Relaxed structures from a DFT study of these cases:
- Mo(CO)6 adsorbed on a full inhibitor layer of 2,2,6,6-tetramethyl-3,5-heptanedione (enol) (bound by Hthd + OH* → C11H19O2* + H2O; 1.4 per nm²) on amorphous SiO2 with 4.1 OH per nm²
- the reaction Mo(CO)6 → Mo(CO)5* + CO at a full inhibitor layer of 2,2,6,6-tetramethyl-3,5-heptanedione (enol) (bound by Hthd + OH* → C11H19O2* + H2O; 1.4 per nm²) on amorphous SiO2 with 4.1 OH per nm²
- the reaction [C11H19O2]* + Mo(CO)6 → [C11H19O2]Mo(CO)5* + CO at a full inhibitor layer of 2,2,6,6-tetramethyl-3,5-heptanedione (enol) (bound by Hthd + OH* → C11H19O2* + H2O; 1.4 per nm²) on amorphous SiO2 with 4.1 OH per nm²
- Mo(CO)6 adsorbed on a full inhibitor layer of 2,2,6,6-tetramethyl-3,5-heptanedione (enol) (bound by Hthd + OH* → C11H19O2* + H2O; 1.4 per nm²), less one molecule per cell, on amorphous SiO2 with 4.1 OH per nm²
- the reaction Mo(CO)6 → Mo(CO)5* + CO at a full inhibitor layer of 2,2,6,6-tetramethyl-3,5-heptanedione (enol) (bound by Hthd + OH* → C11H19O2* + H2O; 1.4 per nm²), less one molecule per cell, on amorphous SiO2 with 4.1 OH per nm²
- the reaction [C11H19O2]* + Mo(CO)6 → [C11H19O2]Mo(CO)5* + CO at a full inhibitor layer of 2,2,6,6-tetramethyl-3,5-heptanedione (enol) (bound by Hthd + OH* → C11H19O2* + H2O; 1.4 per nm²), less one molecule per cell, on amorphous SiO2 with 4.1 OH per nm²

They can include metastable forms and reference structures, such as a clean host or a free molecule. Learned potentials proposed many of the starting structures, and made any amorphous part.

A slab (C28H48MoO68Si29), relaxed in r2SCAN+rVV10 with the first 34 atoms held:
174
Lattice="12.0481 0 0 -0.1842 12.0409 0 0 0 30" pbc="T T F"
H 6.495 8.504 6
H 1.397 2.37 6.221
H 5.891 4.253 6.189
H 11.44 11.547 6.236
O 0.269 11.591 6.618
O 0.771 2.226 6.933
O 8.161 3.645 7.092
H 10.633 4.226 7.212
Si 6.606 3.958 7.436
Si 6.571 8.685 7.449
Si 0.771 0.764 7.654
O 7.192 10.182 7.744
H 2.94 4.14 7.884
Si 9.444 3.98 8.027
O 5.941 2.668 8.148
O 7.549 7.546 8.092
O 5.076 8.57 8.086
O 2.237 0.405 8.21
O 6.488 5.182 8.481
O 9.145 0.083 8.704
O 11.695 0.874 8.784
O 9.067 5.368 8.81
O 3.884 10.753 8.875
O 9.703 2.679 8.951
Si 7.654 6.183 8.968
Si 7.948 10.878 9.001
Si 3.326 0.06 9.346
Si 10.2 1.178 9.301
Si 4.285 9.267 9.312
O 8.806 9.659 9.647
O 2.968 8.441 9.835
O 6.863 11.426 10.101
O 5.329 9.28 10.562
O 2.308 11.819 10.685
Si 2.994 4.294 9.338
O 3.006 5.89 9.483
O 4.477 1.159 9.664
Si 5.36 2.517 9.661
O 4.361 3.732 9.993
O 1.772 3.613 10.168
O 7.317 6.47 10.52
Si 2.852 7.027 10.589
O 6.56 2.655 10.759
O 10.318 1.054 10.894
Si 9.205 9.499 11.217
O 1.419 6.798 11.318
O 10.688 10.04 11.473
O 11.739 3.186 11.637
O 4.137 7.043 11.594
Si 1.303 3.306 11.694
O 9.027 7.984 11.728
Si 7.094 11.484 11.718
O 9.074 3.139 11.873
Si 4.982 8.405 11.923
O 7.917 0.873 12.046
Si 10.469 2.242 11.983
Si 7.588 2.44 11.992
Si 7.686 7.104 11.954
Si 2.023 0.306 12.13
O 8.18 10.373 12.101
O 2.024 1.936 12.218
O 0.335 11.849 12.327
O 6.418 7.968 12.522
O 1.702 4.573 12.662
Si 1.187 6.12 12.779
Si 11.464 10.611 12.768
O 5.871 11.324 12.775
O 4.006 9.264 12.883
O 8.017 5.967 13.031
O 0.342 9.359 13.224
O 2.76 11.637 13.262
O 10.681 1.638 13.425
O 11.729 6.132 13.392
O 7.017 2.837 13.454
H 9.247 3.888 13.577
O 1.961 7.176 13.767
O 10.473 11.18 13.917
Si 3.382 10.304 13.955
H 5.09 5.648 14.273
Si 1.162 8.503 14.324
Si 5.941 11.391 14.432
O 9.252 4.234 14.486
Si 8.583 5.708 14.525
Si 10.246 0.579 14.637
O 8.719 1.154 14.778
Si 7.338 1.988 14.834
O 6.159 0.88 14.937
H 2.145 1.649 14.929
Si 11.3 6.533 14.935
O 9.699 6.814 14.925
O 2.282 9.53 14.88
O 7.123 10.473 15.028
O 4.545 10.768 14.958
H 3.541 5.495 15.108
C 4.616 5.342 15.205
H 5.609 7.941 15.224
H 7.95 10.868 15.34
H 1.123 3.026 15.378
H 4.81 4.277 15.353
O 7.247 5.882 15.444
O 0.059 7.902 15.352
O 11.496 1.232 15.607
C 1.869 2.321 15.743
H 3.959 7.9 15.869
H 2.762 2.881 16.028
O 11.708 5.385 15.993
C 5.002 7.666 16.087
O 9.554 11.535 16.122
O 7.238 2.909 16.152
H 8.002 3.486 16.304
H 10.94 4.953 16.41
C 5.13 6.165 16.401
H 8.787 9.039 16.412
C 0.113 0.759 16.619
C 6.601 5.87 16.594
H 2.533 11.882 16.719
H 5.323 8.279 16.934
C 1.367 1.54 16.96
O 9.242 4.866 17.036
H 10.316 8.441 17.064
C 10.243 11.193 17.139
C 9.36 8.894 17.327
H 3.24 5.992 17.402
C 11.515 11.737 17.373
C 2.476 0.608 17.457
H 3.379 1.195 17.636
C 4.294 5.818 17.632
H 7.564 10.943 17.63
H 0.188 3.208 17.719
C 7.191 5.666 17.811
O 1.968 8.734 17.816
H 4.415 4.768 17.909
C 8.544 5.238 17.999
H 8.807 8.199 17.964
C 0.973 2.536 18.07
C 9.573 10.212 18.086
H 0.043 11.408 18.22
H 1.844 3.142 18.328
H 2.21 0.116 18.394
H 4.553 6.436 18.492
C 8.212 10.801 18.493
H 11.185 5.232 18.647
H 6.563 5.78 18.679
C 2.373 9.08 18.822
H 9.836 3.102 18.949
H 0.626 2.019 18.968
H 8.328 11.762 19.002
H 11.372 9.497 19.094
H 10.531 6.779 19.185
H 7.721 10.108 19.18
C 10.405 9.945 19.34
O 5.073 11.739 19.303
C 9.139 5.113 19.405
C 10.554 5.708 19.396
H 8.226 3.148 19.684
C 9.219 3.604 19.696
C 4.348 11.006 19.79
H 10.575 10.856 19.917
H 9.87 9.239 19.977
H 8.149 6.861 20.251
H 11.013 5.564 20.377
C 8.308 5.805 20.482
H 7.332 5.337 20.617
H 9.661 3.443 20.682
O 5.383 7.496 20.729
C 4.537 8.263 20.681
Mo 3.05 9.674 20.683
C 1.619 11.134 20.83
O 0.833 11.956 20.951
H 8.834 5.748 21.437
C 1.74 8.325 21.502
O 0.999 7.577 21.943
C 3.697 10.232 22.545
O 4.057 10.538 23.585

A slab (C28H48MoO68Si29), relaxed in r2SCAN+rVV10 with the first 34 atoms held:
174
Lattice="12.0481 0 0 -0.1842 12.0409 0 0 0 30" pbc="T T F"
H 6.495 8.504 6
H 1.397 2.37 6.221
H 5.891 4.253 6.189
H 11.44 11.547 6.236
O 0.269 11.591 6.618
O 0.771 2.226 6.933
O 8.161 3.645 7.092
H 10.633 4.226 7.212
Si 6.606 3.958 7.436
Si 6.571 8.685 7.449
Si 0.771 0.764 7.654
O 7.192 10.182 7.744
H 2.94 4.14 7.884
Si 9.444 3.98 8.027
O 5.941 2.668 8.148
O 7.549 7.546 8.092
O 5.076 8.57 8.086
O 2.237 0.405 8.21
O 6.488 5.182 8.481
O 9.145 0.083 8.704
O 11.695 0.874 8.784
O 9.067 5.368 8.81
O 3.884 10.753 8.875
O 9.703 2.679 8.951
Si 7.654 6.183 8.968
Si 7.948 10.878 9.001
Si 3.326 0.06 9.346
Si 10.2 1.178 9.301
Si 4.285 9.267 9.312
O 8.806 9.659 9.647
O 2.968 8.441 9.835
O 6.863 11.426 10.101
O 5.329 9.28 10.562
O 2.308 11.819 10.685
Si 2.992 4.296 9.338
O 3.002 5.892 9.484
O 4.477 1.159 9.664
Si 5.359 2.518 9.66
O 4.359 3.733 9.992
O 1.769 3.615 10.164
O 7.321 6.468 10.522
Si 2.849 7.028 10.591
O 6.557 2.657 10.76
O 10.319 1.058 10.894
Si 9.206 9.501 11.217
O 1.416 6.799 11.322
O 10.687 10.046 11.475
O 11.737 3.193 11.636
O 4.136 7.042 11.594
Si 1.302 3.309 11.692
O 9.029 7.986 11.727
Si 7.096 11.486 11.718
O 9.07 3.146 11.869
Si 4.983 8.404 11.922
O 7.917 0.875 12.045
Si 10.465 2.25 11.98
Si 7.587 2.443 11.99
Si 7.689 7.104 11.956
Si 2.025 0.308 12.128
O 8.181 10.374 12.101
O 2.024 1.938 12.21
O 0.338 11.849 12.334
O 6.419 7.968 12.52
O 1.705 4.574 12.661
Si 1.188 6.12 12.785
Si 11.46 10.615 12.773
O 5.875 11.321 12.776
O 4.006 9.264 12.88
O 8.024 5.974 13.039
O 0.33 9.358 13.231
O 2.768 11.641 13.258
O 10.674 1.65 13.424
O 11.736 6.122 13.413
O 7.017 2.837 13.454
H 9.242 3.895 13.609
O 1.962 7.183 13.766
Si 3.385 10.306 13.95
O 10.471 11.191 13.92
H 5.093 5.669 14.252
Si 1.161 8.507 14.326
Si 5.944 11.387 14.432
O 9.235 4.244 14.515
Si 8.578 5.726 14.541
Si 10.253 0.592 14.641
O 8.72 1.156 14.784
H 2.186 1.597 14.821
Si 7.335 1.985 14.832
O 6.158 0.877 14.935
O 9.704 6.825 14.931
O 2.28 9.539 14.875
Si 11.302 6.534 14.953
O 7.128 10.477 15.036
O 4.549 10.763 14.956
H 3.534 5.523 15.069
C 4.608 5.372 15.181
H 5.613 7.964 15.188
H 1.181 2.984 15.28
H 4.8 4.309 15.341
H 7.955 10.879 15.339
O 0.069 7.902 15.363
O 7.24 5.92 15.451
O 11.519 1.252 15.591
C 1.932 2.278 15.633
H 3.957 7.945 15.819
H 2.834 2.835 15.893
O 11.703 5.397 16.026
C 4.995 7.703 16.047
O 9.584 11.565 16.137
O 7.229 2.905 16.152
H 7.988 3.491 16.28
H 10.94 4.959 16.443
C 5.107 6.205 16.376
H 8.811 9.073 16.432
C 0.171 0.758 16.57
C 6.572 5.898 16.591
H 2.536 11.79 16.609
C 1.453 1.511 16.868
H 5.316 8.322 16.891
O 9.216 4.905 17.056
H 10.339 8.447 17.059
C 10.302 11.207 17.129
C 2.553 0.553 17.329
H 3.201 6.059 17.35
C 9.396 8.917 17.338
C 11.589 11.73 17.324
H 3.487 1.108 17.43
H 0.393 3.246 17.647
C 4.249 5.875 17.595
H 7.642 10.998 17.685
C 7.13 5.642 17.809
O 2.082 8.789 17.831
H 4.353 4.825 17.88
C 1.134 2.522 17.987
C 8.461 5.151 18.013
H 8.842 8.232 17.984
C 9.648 10.232 18.092
H 0.144 11.38 18.144
H 2.047 3.067 18.237
H 2.326 0.106 18.298
H 4.501 6.495 18.457
C 8.305 10.837 18.534
H 6.479 5.714 18.665
C 2.56 9.158 18.797
H 0.765 2.025 18.886
H 10.204 3.197 18.867
H 11.032 4.754 18.915
H 8.447 11.791 19.049
H 11.458 9.481 19.05
O 5.227 11.915 19.057
H 7.818 10.144 19.225
C 10.511 9.955 19.322
C 10.273 4.143 19.407
C 8.926 4.857 19.443
H 7.686 3.066 19.564
C 4.556 11.166 19.592
H 9.85 6.803 19.733
H 10.721 10.866 19.886
H 9.978 9.268 19.981
C 7.894 3.965 20.15
C 9.072 6.19 20.191
H 8.14 6.757 20.193
H 6.95 4.482 20.325
H 10.607 3.936 20.426
O 5.735 7.68 20.498
C 4.877 8.436 20.502
Mo 3.36 9.81 20.588
C 1.873 11.212 20.78
O 1.051 11.993 20.916
H 8.29 3.659 21.121
H 9.357 5.997 21.228
C 2.171 8.444 21.549
O 1.5 7.685 22.076
C 4.109 10.444 22.386
O 4.527 10.799 23.388

A slab (C28H48MoO68Si29), relaxed in r2SCAN+rVV10 with the first 34 atoms held:
174
Lattice="12.0481 0 0 -0.1842 12.0409 0 0 0 30" pbc="T T F"
H 6.495 8.504 6
H 1.397 2.37 6.221
H 5.891 4.253 6.189
H 11.44 11.547 6.236
O 0.269 11.591 6.618
O 0.771 2.226 6.933
O 8.161 3.645 7.092
H 10.633 4.226 7.212
Si 6.606 3.958 7.436
Si 6.571 8.685 7.449
Si 0.771 0.764 7.654
O 7.192 10.182 7.744
H 2.94 4.14 7.884
Si 9.444 3.98 8.027
O 5.941 2.668 8.148
O 7.549 7.546 8.092
O 5.076 8.57 8.086
O 2.237 0.405 8.21
O 6.488 5.182 8.481
O 9.145 0.083 8.704
O 11.695 0.874 8.784
O 9.067 5.368 8.81
O 3.884 10.753 8.875
O 9.703 2.679 8.951
Si 7.654 6.183 8.968
Si 7.948 10.878 9.001
Si 3.326 0.06 9.346
Si 10.2 1.178 9.301
Si 4.285 9.267 9.312
O 8.806 9.659 9.647
O 2.968 8.441 9.835
O 6.863 11.426 10.101
O 5.329 9.28 10.562
O 2.308 11.819 10.685
Si 2.991 4.297 9.337
O 3.004 5.892 9.482
O 4.476 1.159 9.663
Si 5.358 2.518 9.66
O 4.357 3.732 9.992
O 1.766 3.62 10.165
O 7.327 6.462 10.527
Si 2.848 7.028 10.589
O 6.556 2.654 10.759
O 10.316 1.057 10.896
Si 9.204 9.5 11.218
O 1.413 6.799 11.317
O 10.686 10.043 11.479
O 11.74 3.182 11.646
O 4.134 7.042 11.594
Si 1.304 3.31 11.693
O 9.025 7.986 11.732
Si 7.093 11.486 11.715
O 9.072 3.151 11.851
Si 4.978 8.406 11.922
Si 10.46 2.249 11.983
Si 7.593 2.446 11.985
Si 7.684 7.105 11.963
Si 2.02 0.311 12.124
O 7.911 0.875 12.058
O 8.18 10.377 12.1
O 2.034 1.941 12.206
O 0.325 11.871 12.321
O 6.415 7.973 12.519
O 1.699 4.577 12.663
O 5.853 11.314 12.746
Si 1.181 6.124 12.781
Si 11.461 10.629 12.768
O 3.999 9.26 12.883
O 8.001 5.989 13.068
O 0.348 9.384 13.229
O 2.748 11.627 13.254
O 10.636 1.662 13.439
O 11.727 6.134 13.405
O 7.048 2.851 13.453
H 9.225 3.912 13.646
O 1.954 7.188 13.762
O 10.473 11.204 13.915
Si 3.377 10.302 13.952
Si 1.162 8.516 14.322
H 5.032 5.717 14.406
Si 5.932 11.395 14.399
O 9.215 4.268 14.549
Si 8.562 5.754 14.569
Si 10.243 0.592 14.656
O 8.705 1.124 14.837
H 2.426 1.433 14.801
Si 7.329 1.976 14.823
O 6.133 0.891 14.875
Si 11.298 6.546 14.947
O 9.703 6.849 14.933
O 2.288 9.529 14.892
O 4.542 10.778 14.948
H 1.271 2.765 15.031
O 7.129 10.488 14.973
H 5.715 8.02 15.191
H 3.492 5.733 15.274
H 7.93 10.877 15.345
C 4.555 5.507 15.364
O 0.059 7.919 15.353
C 2.038 2.16 15.513
O 7.255 5.971 15.515
O 11.471 1.274 15.634
H 4.674 4.442 15.577
H 2.862 2.815 15.799
H 4.11 8.156 15.933
O 11.708 5.41 16.013
O 7.206 2.899 16.14
C 5.141 7.842 16.099
H 7.969 3.484 16.244
O 9.632 11.5 16.165
C 0.258 0.661 16.431
H 10.956 4.969 16.445
C 5.159 6.359 16.495
H 9.146 8.673 16.463
C 6.601 5.941 16.669
H 2.673 11.8 16.736
C 1.496 1.466 16.767
H 5.564 8.47 16.889
C 10.496 11.001 16.957
C 11.819 11.482 16.998
O 9.25 4.905 17.091
H 7.972 9.759 17.206
H 0.32 3.208 17.332
C 2.587 0.596 17.383
C 8.857 9.155 17.398
H 3.482 1.205 17.53
O 6.574 0.001 17.625
H 3.299 6.465 17.558
H 11.596 8.534 17.634
H 0.494 11 17.633
C 1.058 2.543 17.777
C 4.328 6.163 17.762
C 7.138 5.55 17.857
C 8.435 4.962 18.026
C 10.003 9.988 17.978
H 1.93 3.141 18.053
H 4.317 5.117 18.077
H 8.587 8.373 18.111
H 2.284 0.205 18.356
H 10.176 2.894 18.522
C 11.121 9.06 18.463
O 2.727 9.41 18.493
C 5.874 11.596 18.537
H 4.695 6.774 18.59
H 0.644 2.096 18.683
H 6.48 5.566 18.71
H 7.666 2.495 18.834
H 8.713 11.522 18.85
H 11.889 9.594 19.024
H 10.917 4.395 19.073
H 10.687 8.317 19.135
C 3.532 9.931 19.111
C 9.487 10.821 19.17
C 10.143 3.66 19.299
C 8.763 4.304 19.369
H 10.294 11.388 19.638
C 7.713 3.214 19.655
H 6.715 3.633 19.793
H 9.063 10.147 19.918
O 6.743 8.159 20.06
C 6.121 9.117 20.097
Mo 5.009 10.827 20.241
H 10.379 3.192 20.257
H 9.458 6.156 20.283
C 4.109 0.522 20.471
C 8.733 5.362 20.478
O 3.531 1.493 20.63
H 7.99 2.685 20.57
H 7.75 5.82 20.58
C 6.531 11.666 21.326
H 8.99 4.895 21.432
O 7.579 0.086 21.915
C 4.158 10.101 21.96
O 3.685 9.698 22.918

A slab (C22H48O62Si29), relaxed in r2SCAN+rVV10 with the first 34 atoms held:
161
Lattice="12.0481 0 0 -0.1842 12.0409 0 0 0 30" pbc="T T F"
H 6.495 8.504 6
H 1.397 2.37 6.221
H 5.891 4.253 6.189
H 11.44 11.547 6.235
O 0.269 11.591 6.618
O 0.771 2.226 6.933
O 8.161 3.645 7.092
H 10.633 4.226 7.212
Si 6.606 3.958 7.436
Si 6.571 8.685 7.449
Si 0.771 0.764 7.654
O 7.192 10.182 7.744
H 2.94 4.14 7.884
Si 9.444 3.98 8.027
O 5.941 2.668 8.148
O 7.549 7.546 8.092
O 5.076 8.57 8.086
O 2.237 0.405 8.21
O 6.488 5.182 8.481
O 9.145 0.083 8.704
O 11.695 0.874 8.784
O 9.067 5.368 8.81
O 3.884 10.753 8.875
O 9.703 2.679 8.951
Si 7.654 6.183 8.968
Si 7.948 10.878 9.001
Si 3.326 0.06 9.346
Si 10.2 1.178 9.301
Si 4.285 9.267 9.312
O 8.806 9.659 9.647
O 2.968 8.441 9.835
O 6.863 11.426 10.101
O 5.329 9.28 10.562
O 2.308 11.819 10.685
Si 2.993 4.295 9.339
O 3.002 5.891 9.485
O 4.477 1.159 9.664
Si 5.361 2.517 9.663
O 4.361 3.732 9.993
O 1.769 3.617 10.167
O 7.318 6.469 10.52
Si 2.848 7.028 10.591
O 6.556 2.651 10.77
O 10.32 1.058 10.895
Si 9.202 9.5 11.217
O 1.414 6.8 11.322
O 10.683 10.049 11.467
O 11.741 3.182 11.648
O 4.134 7.042 11.595
Si 1.305 3.309 11.695
O 9.028 7.984 11.727
Si 7.093 11.485 11.717
O 9.074 3.143 11.871
Si 4.981 8.404 11.922
O 7.927 0.868 12.049
Si 10.466 2.243 11.989
Si 7.594 2.436 11.997
Si 7.687 7.102 11.954
Si 2.024 0.312 12.125
O 8.172 10.367 12.101
O 2.035 1.942 12.213
O 0.33 11.869 12.318
O 6.418 7.966 12.518
O 1.7 4.577 12.664
Si 1.18 6.122 12.784
Si 11.467 10.624 12.755
O 5.861 11.336 12.764
O 4.003 9.263 12.88
O 8.02 5.964 13.03
O 0.354 9.374 13.198
O 2.754 11.631 13.253
O 10.658 1.649 13.441
O 11.725 6.128 13.407
O 7.041 2.82 13.47
H 9.246 3.895 13.632
O 1.95 7.184 13.77
O 10.482 11.188 13.91
Si 3.379 10.304 13.951
H 5.062 5.556 14.242
Si 1.155 8.518 14.31
Si 5.938 11.385 14.421
O 9.23 4.255 14.534
Si 8.563 5.733 14.539
Si 10.258 0.574 14.653
O 8.723 1.111 14.829
Si 7.349 1.964 14.848
O 6.161 0.869 14.944
H 2.47 1.381 14.899
Si 11.284 6.556 14.94
O 9.686 6.844 14.912
O 2.275 9.537 14.879
O 7.121 10.455 14.985
O 4.541 10.771 14.951
H 1.314 2.719 15.073
H 3.498 5.462 15.059
H 5.59 7.895 15.058
C 4.571 5.311 15.183
O 0.039 7.936 15.337
H 7.949 10.829 15.315
H 4.756 4.256 15.399
O 7.217 5.936 15.434
O 11.48 1.247 15.643
C 2.061 2.118 15.59
H 3.935 7.917 15.694
H 2.878 2.773 15.897
C 4.972 7.682 15.931
O 11.688 5.437 16.027
O 7.249 2.893 16.162
O 9.627 11.469 16.151
H 8.005 3.486 16.272
C 5.071 6.203 16.334
C 0.248 0.635 16.462
H 10.929 5.021 16.472
H 9.199 8.576 16.481
C 6.532 5.899 16.565
H 5.295 8.34 16.742
C 1.474 1.441 16.834
H 2.647 11.774 16.88
C 10.478 10.973 16.959
C 11.799 11.457 17.022
O 9.199 4.98 17.067
H 7.981 9.674 17.132
H 0.263 3.185 17.327
H 3.168 6.149 17.321
C 8.866 9.091 17.382
C 2.543 0.58 17.505
C 4.212 5.949 17.571
H 3.435 1.188 17.666
H 11.621 8.556 17.696
H 0.461 10.985 17.675
C 0.991 2.533 17.808
C 7.073 5.633 17.786
H 4.288 4.911 17.902
C 8.41 5.173 18.008
C 9.974 9.962 17.977
H 1.846 3.144 18.106
H 8.572 8.337 18.115
H 4.484 6.605 18.401
H 2.217 0.205 18.478
C 11.104 9.073 18.506
H 6.404 5.67 18.63
H 0.549 2.096 18.707
H 10.429 3.488 18.845
H 8.591 11.449 18.78
H 10.944 5.158 19.074
H 11.834 9.634 19.092
C 9.394 10.8 19.135
H 8 2.807 19.209
H 10.675 8.319 19.168
C 8.823 4.817 19.438
C 10.283 4.377 19.458
H 10.164 11.417 19.602
C 7.933 3.649 19.903
H 8.985 10.126 19.891
H 6.885 3.939 19.98
H 9.264 6.853 20.071
C 8.622 6.021 20.365
H 7.589 6.372 20.364
H 10.582 4.143 20.482
H 8.267 3.314 20.888
H 8.881 5.741 21.389

A slab (C22H48O62Si29), relaxed in r2SCAN+rVV10 with the first 34 atoms held:
161
Lattice="12.0481 0 0 -0.1842 12.0409 0 0 0 30" pbc="T T F"
H 6.495 8.504 6
H 1.397 2.37 6.221
H 5.891 4.253 6.189
H 11.44 11.547 6.236
O 0.269 11.591 6.618
O 0.771 2.226 6.933
O 8.161 3.645 7.092
H 10.633 4.226 7.212
Si 6.606 3.958 7.436
Si 6.571 8.685 7.449
Si 0.771 0.764 7.654
O 7.192 10.182 7.744
H 2.94 4.14 7.884
Si 9.444 3.98 8.027
O 5.941 2.668 8.148
O 7.549 7.546 8.092
O 5.076 8.57 8.086
O 2.237 0.405 8.21
O 6.488 5.182 8.481
O 9.145 0.083 8.704
O 11.695 0.874 8.784
O 9.067 5.368 8.81
O 3.884 10.753 8.875
O 9.703 2.679 8.951
Si 7.654 6.183 8.968
Si 7.948 10.878 9.001
Si 3.326 0.06 9.346
Si 10.2 1.178 9.301
Si 4.285 9.267 9.312
O 8.806 9.659 9.647
O 2.968 8.441 9.835
O 6.863 11.426 10.101
O 5.329 9.28 10.562
O 2.308 11.819 10.685
Si 2.998 4.293 9.337
O 3.01 5.889 9.479
O 4.477 1.159 9.664
Si 5.362 2.516 9.661
O 4.365 3.733 9.993
O 1.778 3.608 10.165
O 7.321 6.463 10.523
Si 2.85 7.025 10.585
O 6.562 2.651 10.759
O 10.314 1.052 10.895
Si 9.205 9.497 11.218
O 1.41 6.791 11.3
O 10.687 10.035 11.486
O 11.738 3.182 11.622
O 4.134 7.041 11.592
Si 1.303 3.3 11.69
O 9.028 7.981 11.728
Si 7.094 11.484 11.718
O 9.073 3.138 11.874
Si 4.978 8.406 11.919
Si 10.47 2.241 11.982
Si 7.586 2.439 11.995
Si 7.681 7.108 11.954
Si 2.021 0.301 12.131
O 7.916 0.872 12.052
O 8.179 10.371 12.1
O 2.024 1.932 12.219
O 0.33 11.851 12.323
O 6.422 7.986 12.507
O 1.69 4.572 12.656
Si 1.17 6.117 12.763
Si 11.457 10.62 12.778
O 5.869 11.322 12.771
O 4.003 9.261 12.881
O 7.988 5.984 13.054
O 0.336 9.375 13.253
O 2.747 11.616 13.264
O 10.696 1.651 13.428
O 11.712 6.135 13.38
O 7.012 2.843 13.454
H 9.246 3.892 13.555
O 1.943 7.176 13.743
O 10.468 11.198 13.924
Si 3.382 10.291 13.962
Si 1.16 8.497 14.329
Si 5.943 11.392 14.427
O 9.259 4.235 14.465
Si 8.585 5.703 14.527
Si 10.251 0.601 14.645
H 5.423 7.332 14.65
O 8.726 1.183 14.777
Si 7.336 2.002 14.84
H 4.814 5.681 14.789
O 6.169 0.879 14.933
Si 11.302 6.518 14.933
O 9.7 6.802 14.948
O 2.298 9.5 14.896
H 2.336 1.337 14.988
O 7.128 10.475 15.023
O 4.55 10.764 14.956
H 1.311 2.771 15.186
C 4.822 6.664 15.265
H 3.8 7.037 15.284
H 7.952 10.878 15.334
O 0.066 7.882 15.362
O 7.287 5.839 15.515
O 11.502 1.246 15.623
C 2.014 2.109 15.688
H 2.896 2.687 15.968
O 11.712 5.358 15.974
O 9.549 11.566 16.126
O 7.224 2.919 16.158
H 7.993 3.485 16.338
H 10.953 4.873 16.347
H 8.748 9.048 16.436
C 0.145 0.722 16.596
C 6.78 6.058 16.709
C 5.361 6.604 16.69
H 6.007 8.691 16.689
C 1.404 1.486 16.947
H 2.501 11.761 17.012
O 9.297 4.68 17.075
H 10.281 8.439 17.068
C 10.257 11.185 17.115
H 4.506 4.659 17.164
H 4.352 8.432 17.243
C 5.367 8.028 17.276
C 9.336 8.909 17.343
C 11.557 11.673 17.313
H 0.239 3.265 17.423
C 4.457 5.686 17.531
H 3.424 6.032 17.452
C 2.439 0.587 17.629
H 7.574 10.981 17.631
H 3.356 1.158 17.778
C 0.969 2.614 17.905
C 7.429 5.821 17.891
C 8.7 5.194 18.043
H 8.788 8.229 17.999
C 9.578 10.233 18.081
H 0.106 11.297 18.124
H 1.842 3.22 18.16
H 5.708 8.037 18.314
C 8.233 10.856 18.49
H 2.106 0.24 18.61
H 11.35 5.241 18.564
H 4.738 5.686 18.586
H 0.541 2.211 18.826
H 6.894 6.115 18.78
H 10.033 3.072 18.938
H 8.375 11.834 18.958
H 10.687 6.776 19.129
H 11.365 9.477 19.08
H 7.74 10.198 19.207
C 10.749 5.707 19.343
C 10.419 9.964 19.327
C 9.352 5.077 19.427
C 9.481 3.577 19.732
H 8.498 3.109 19.821
H 10.631 10.88 19.883
H 9.868 9.292 19.987
H 11.261 5.58 20.3
H 8.444 6.829 20.355
C 8.563 5.759 20.542
H 10.013 3.437 20.677
H 7.573 5.317 20.675
H 9.101 5.645 21.486
